Relaxed structures from a DFT study of atomic O adsorbed on Mo/N-terminated β-Mo2N(001)

They can include metastable forms and reference structures, such as a clean host or a free molecule. Learned potentials proposed many of the starting structures, and made any amorphous part.

A slab (Mo72N36O), relaxed in rev-vdW-DF2 with the first 72 atoms held:
109
Lattice="12.0037 0 0 -3.0009 9.0027 0 0 0 25" pbc="T T F"
Mo 1.511 1.5 6
Mo 7.512 1.5 6
Mo -1.49 4.501 6
Mo 4.511 4.501 6
Mo 1.51 7.502 6
Mo 7.512 7.502 6
N 0.01 0 6.094
N 6.012 0 6.094
N 3.011 3.001 6.094
N 9.013 3.001 6.094
N 0.01 6.002 6.094
N 6.012 6.002 6.094
Mo 4.511 1.5 6.188
Mo 10.513 1.5 6.188
Mo 1.511 4.501 6.188
Mo 7.512 4.501 6.188
Mo -1.49 7.502 6.188
Mo 4.511 7.502 6.188
Mo 3.011 0 7.997
Mo 9.013 0 7.997
Mo 0.01 3.001 7.997
Mo 6.012 3.001 7.997
Mo 3.011 6.002 7.997
Mo 9.013 6.002 7.997
N 1.511 1.5 8.091
N 7.512 1.5 8.091
N -1.49 4.501 8.091
N 4.511 4.501 8.091
N 1.51 7.502 8.091
N 7.512 7.502 8.091
Mo 0.01 0 8.185
Mo 6.012 0 8.185
Mo 3.011 3.001 8.185
Mo 9.013 3.001 8.185
Mo 0.01 6.002 8.185
Mo 6.012 6.002 8.185
Mo 4.511 1.5 9.993
Mo 10.513 1.5 9.993
Mo 1.511 4.501 9.993
Mo 7.512 4.501 9.993
Mo -1.49 7.502 9.993
Mo 4.511 7.502 9.993
N 3.011 0 10.088
N 9.013 0 10.088
N 0.01 3.001 10.088
N 6.012 3.001 10.088
N 3.011 6.002 10.088
N 9.013 6.002 10.088
Mo 1.511 1.5 10.182
Mo 7.512 1.5 10.182
Mo -1.49 4.501 10.182
Mo 4.511 4.501 10.182
Mo 1.51 7.502 10.182
Mo 7.512 7.502 10.182
Mo 0.01 0 11.99
Mo 6.012 0 11.99
Mo 3.011 3.001 11.99
Mo 9.013 3.001 11.99
Mo 0.01 6.002 11.99
Mo 6.012 6.002 11.99
N 4.511 1.5 12.084
N 10.513 1.5 12.084
N 1.511 4.501 12.084
N 7.512 4.501 12.084
N -1.49 7.502 12.084
N 4.511 7.502 12.084
Mo 3.011 0 12.178
Mo 9.013 0 12.178
Mo 0.01 3.001 12.178
Mo 6.012 3.001 12.178
Mo 3.011 6.002 12.178
Mo 9.013 6.002 12.178
N 6.011 0.015 14.059
N 3.012 3.012 14.061
N 9.028 2.997 14.084
N 0.013 6.003 14.059
N 6.005 6.018 14.083
N -2.978 8.998 14.055
Mo 1.529 1.494 14.151
Mo 7.533 1.505 14.171
Mo -1.493 4.498 14.168
Mo 4.505 4.527 14.175
Mo 7.489 4.48 14.168
Mo 1.509 7.509 14.158
Mo 7.502 7.509 14.171
Mo -1.411 7.573 14.231
Mo 4.489 1.487 14.27
Mo 10.506 1.49 14.267
Mo 1.507 4.508 14.27
Mo 4.531 7.517 14.267
Mo 9.024 0.04 16.002
Mo 0.003 2.997 15.99
Mo 5.989 2.989 15.951
Mo 8.96 5.946 16.029
Mo 3.051 6.008 15.994
Mo -2.977 8.992 16.049
Mo 0.012 9 15.989
Mo 2.963 2.996 16.058
Mo 8.832 3.144 16.095
Mo 6.161 5.831 16.092
Mo 0.001 6.024 16.056
Mo 3.011 8.962 16.052
N 1.513 1.478 16.335
N 7.467 1.487 16.335
N -1.438 4.48 16.312
N 4.483 4.472 16.334
N 1.511 7.495 16.336
N 7.49 7.559 16.317
O 7.832 4.81 17.208

A slab (Mo72N36O), relaxed in rev-vdW-DF2 with the first 72 atoms held:
109
Lattice="12.0037 0 0 -3.0009 9.0027 0 0 0 25" pbc="T T F"
Mo 1.511 1.5 6
Mo 7.512 1.5 6
Mo -1.49 4.501 6
Mo 4.511 4.501 6
Mo 1.51 7.502 6
Mo 7.512 7.502 6
N 0.01 0 6.094
N 6.012 0 6.094
N 3.011 3.001 6.094
N 9.013 3.001 6.094
N 0.01 6.002 6.094
N 6.012 6.002 6.094
Mo 4.511 1.5 6.188
Mo 10.513 1.5 6.188
Mo 1.511 4.501 6.188
Mo 7.512 4.501 6.188
Mo -1.49 7.502 6.188
Mo 4.511 7.502 6.188
Mo 3.011 0 7.997
Mo 9.013 0 7.997
Mo 0.01 3.001 7.997
Mo 6.012 3.001 7.997
Mo 3.011 6.002 7.997
Mo 9.013 6.002 7.997
N 1.511 1.5 8.091
N 7.512 1.5 8.091
N -1.49 4.501 8.091
N 4.511 4.501 8.091
N 1.51 7.502 8.091
N 7.512 7.502 8.091
Mo 0.01 0 8.185
Mo 6.012 0 8.185
Mo 3.011 3.001 8.185
Mo 9.013 3.001 8.185
Mo 0.01 6.002 8.185
Mo 6.012 6.002 8.185
Mo 4.511 1.5 9.993
Mo 10.513 1.5 9.993
Mo 1.511 4.501 9.993
Mo 7.512 4.501 9.993
Mo -1.49 7.502 9.993
Mo 4.511 7.502 9.993
N 3.011 0 10.088
N 9.013 0 10.088
N 0.01 3.001 10.088
N 6.012 3.001 10.088
N 3.011 6.002 10.088
N 9.013 6.002 10.088
Mo 1.511 1.5 10.182
Mo 7.512 1.5 10.182
Mo -1.49 4.501 10.182
Mo 4.511 4.501 10.182
Mo 1.51 7.502 10.182
Mo 7.512 7.502 10.182
Mo 0.01 0 11.99
Mo 6.012 0 11.99
Mo 3.011 3.001 11.99
Mo 9.013 3.001 11.99
Mo 0.01 6.002 11.99
Mo 6.012 6.002 11.99
N 4.511 1.5 12.084
N 10.513 1.5 12.084
N 1.511 4.501 12.084
N 7.512 4.501 12.084
N -1.49 7.502 12.084
N 4.511 7.502 12.084
Mo 3.011 0 12.178
Mo 9.013 0 12.178
Mo 0.01 3.001 12.178
Mo 6.012 3.001 12.178
Mo 3.011 6.002 12.178
Mo 9.013 6.002 12.178
N 0.004 0.016 14.083
N 6.015 0.001 14.059
N 3.024 2.996 14.055
N 9.012 3.015 14.059
N 0.026 5.997 14.084
N 6.013 6.013 14.061
Mo 1.502 1.505 14.17
Mo 7.512 1.506 14.158
Mo 4.589 1.57 14.231
Mo -1.471 4.508 14.17
Mo 4.529 4.495 14.151
Mo -1.515 7.479 14.168
Mo 1.507 7.499 14.168
Mo 7.507 7.527 14.176
Mo 10.532 1.515 14.267
Mo 1.505 4.491 14.266
Mo 7.492 4.489 14.27
Mo 4.508 7.509 14.269
Mo 9.053 0.007 15.994
Mo 0.022 3.042 16.002
Mo 3.024 2.99 16.049
Mo 6.015 2.998 15.988
Mo 3.005 5.998 15.991
Mo 8.989 5.988 15.953
Mo -0.043 8.948 16.032
Mo 6.002 0.022 16.056
Mo 9.012 2.96 16.052
Mo 5.963 5.995 16.058
Mo -0.17 6.144 16.095
Mo -2.844 8.829 16.092
N 7.512 1.492 16.336
N 1.486 1.557 16.317
N 4.514 4.478 16.335
N 10.468 4.487 16.335
N 1.563 7.48 16.313
N 7.482 7.471 16.335
O -1.171 7.812 17.209

A slab (Mo72N36O), relaxed in rev-vdW-DF2 with the first 72 atoms held:
109
Lattice="12.0037 0 0 -3.0009 9.0027 0 0 0 25" pbc="T T F"
Mo 1.511 1.5 6
Mo 7.512 1.5 6
Mo -1.49 4.501 6
Mo 4.511 4.501 6
Mo 1.51 7.502 6
Mo 7.512 7.502 6
N 0.01 0 6.094
N 6.012 0 6.094
N 3.011 3.001 6.094
N 9.013 3.001 6.094
N 0.01 6.002 6.094
N 6.012 6.002 6.094
Mo 4.511 1.5 6.188
Mo 10.513 1.5 6.188
Mo 1.511 4.501 6.188
Mo 7.512 4.501 6.188
Mo -1.49 7.502 6.188
Mo 4.511 7.502 6.188
Mo 3.011 0 7.997
Mo 9.013 0 7.997
Mo 0.01 3.001 7.997
Mo 6.012 3.001 7.997
Mo 3.011 6.002 7.997
Mo 9.013 6.002 7.997
N 1.511 1.5 8.091
N 7.512 1.5 8.091
N -1.49 4.501 8.091
N 4.511 4.501 8.091
N 1.51 7.502 8.091
N 7.512 7.502 8.091
Mo 0.01 0 8.185
Mo 6.012 0 8.185
Mo 3.011 3.001 8.185
Mo 9.013 3.001 8.185
Mo 0.01 6.002 8.185
Mo 6.012 6.002 8.185
Mo 4.511 1.5 9.993
Mo 10.513 1.5 9.993
Mo 1.511 4.501 9.993
Mo 7.512 4.501 9.993
Mo -1.49 7.502 9.993
Mo 4.511 7.502 9.993
N 3.011 0 10.088
N 9.013 0 10.088
N 0.01 3.001 10.088
N 6.012 3.001 10.088
N 3.011 6.002 10.088
N 9.013 6.002 10.088
Mo 1.511 1.5 10.182
Mo 7.512 1.5 10.182
Mo -1.49 4.501 10.182
Mo 4.511 4.501 10.182
Mo 1.51 7.502 10.182
Mo 7.512 7.502 10.182
Mo 0.01 0 11.99
Mo 6.012 0 11.99
Mo 3.011 3.001 11.99
Mo 9.013 3.001 11.99
Mo 0.01 6.002 11.99
Mo 6.012 6.002 11.99
N 4.511 1.5 12.084
N 10.513 1.5 12.084
N 1.511 4.501 12.084
N 7.512 4.501 12.084
N -1.49 7.502 12.084
N 4.511 7.502 12.084
Mo 3.011 0 12.178
Mo 9.013 0 12.178
Mo 0.01 3.001 12.178
Mo 6.012 3.001 12.178
Mo 3.011 6.002 12.178
Mo 9.013 6.002 12.178
Mo 7.505 1.498 14.048
Mo -1.483 4.504 14.048
N 0.026 6.008 14.044
N 2.995 8.997 14.044
N 3.011 3.001 14.062
N 9.013 3.001 14.087
N 6.007 6.007 14.062
N -2.986 8.998 14.062
Mo 1.502 1.506 14.167
Mo 4.519 4.497 14.167
Mo 1.511 7.502 14.166
Mo 7.512 7.503 14.171
Mo 4.522 1.514 14.258
Mo 10.498 1.524 14.262
Mo 1.5 4.488 14.258
Mo 7.528 4.478 14.262
Mo -1.5 7.494 14.259
Mo 4.521 7.51 14.26
Mo 9.002 0.001 15.945
Mo 9.023 6 15.945
Mo 3.002 0.012 15.971
Mo 0.012 3.015 15.954
Mo 6.011 2.987 15.954
Mo 0.04 6.04 16.045
Mo 3.019 5.99 15.971
Mo 2.981 8.964 16.045
Mo 3.012 3.001 16.056
Mo 6.019 6.006 16.051
Mo -2.997 8.997 16.051
N 7.492 1.478 16.166
N -1.47 4.524 16.166
N 1.506 1.503 16.331
N 4.516 4.498 16.331
N 1.51 7.503 16.342
N 7.512 7.502 16.341
Mo 9.014 3 16.397
O 9.015 2.998 18.101

A slab (Mo72N36O), relaxed in rev-vdW-DF2 with the first 72 atoms held:
109
Lattice="12.0037 0 0 -3.0009 9.0027 0 0 0 25" pbc="T T F"
Mo 1.511 1.5 6
Mo 7.512 1.5 6
Mo -1.49 4.501 6
Mo 4.511 4.501 6
Mo 1.51 7.502 6
Mo 7.512 7.502 6
N 0.01 0 6.094
N 6.012 0 6.094
N 3.011 3.001 6.094
N 9.013 3.001 6.094
N 0.01 6.002 6.094
N 6.012 6.002 6.094
Mo 4.511 1.5 6.188
Mo 10.513 1.5 6.188
Mo 1.511 4.501 6.188
Mo 7.512 4.501 6.188
Mo -1.49 7.502 6.188
Mo 4.511 7.502 6.188
Mo 3.011 0 7.997
Mo 9.013 0 7.997
Mo 0.01 3.001 7.997
Mo 6.012 3.001 7.997
Mo 3.011 6.002 7.997
Mo 9.013 6.002 7.997
N 1.511 1.5 8.091
N 7.512 1.5 8.091
N -1.49 4.501 8.091
N 4.511 4.501 8.091
N 1.51 7.502 8.091
N 7.512 7.502 8.091
Mo 0.01 0 8.185
Mo 6.012 0 8.185
Mo 3.011 3.001 8.185
Mo 9.013 3.001 8.185
Mo 0.01 6.002 8.185
Mo 6.012 6.002 8.185
Mo 4.511 1.5 9.993
Mo 10.513 1.5 9.993
Mo 1.511 4.501 9.993
Mo 7.512 4.501 9.993
Mo -1.49 7.502 9.993
Mo 4.511 7.502 9.993
N 3.011 0 10.088
N 9.013 0 10.088
N 0.01 3.001 10.088
N 6.012 3.001 10.088
N 3.011 6.002 10.088
N 9.013 6.002 10.088
Mo 1.511 1.5 10.182
Mo 7.512 1.5 10.182
Mo -1.49 4.501 10.182
Mo 4.511 4.501 10.182
Mo 1.51 7.502 10.182
Mo 7.512 7.502 10.182
Mo 0.01 0 11.99
Mo 6.012 0 11.99
Mo 3.011 3.001 11.99
Mo 9.013 3.001 11.99
Mo 0.01 6.002 11.99
Mo 6.012 6.002 11.99
N 4.511 1.5 12.084
N 10.513 1.5 12.084
N 1.511 4.501 12.084
N 7.512 4.501 12.084
N -1.49 7.502 12.084
N 4.511 7.502 12.084
Mo 3.011 0 12.178
Mo 9.013 0 12.178
Mo 0.01 3.001 12.178
Mo 6.012 3.001 12.178
Mo 3.011 6.002 12.178
Mo 9.013 6.002 12.178
N 0.026 0.006 14.044
N 2.996 2.996 14.044
Mo 4.503 4.5 14.049
Mo 7.519 7.506 14.049
N 6.007 0.005 14.062
N 9.018 2.996 14.062
N 0.01 6.002 14.062
N 6.012 6.002 14.087
Mo 1.511 1.5 14.165
Mo 7.513 1.499 14.171
Mo -1.499 4.507 14.167
Mo 1.518 7.498 14.167
Mo 4.52 1.507 14.259
Mo 10.502 1.491 14.26
Mo 1.522 4.515 14.258
Mo 7.496 4.524 14.261
Mo -1.5 7.49 14.258
Mo 4.527 7.479 14.263
Mo 9.023 -0.001 15.947
Mo 6.001 3.002 15.945
Mo 0.039 0.038 16.044
Mo 0.001 3.012 15.97
Mo 2.982 2.962 16.045
Mo 3.008 5.988 15.954
Mo 9.013 6.016 15.952
Mo 0.018 8.991 15.972
Mo 6.016 0.006 16.051
Mo 9.007 2.997 16.05
Mo 0.009 6.001 16.056
N 4.491 4.478 16.169
N 7.532 7.526 16.168
N 1.51 1.501 16.341
N 7.511 1.502 16.341
N -1.496 4.505 16.331
N 1.514 7.5 16.331
Mo 6.012 6 16.398
O 6.013 6.002 18.101
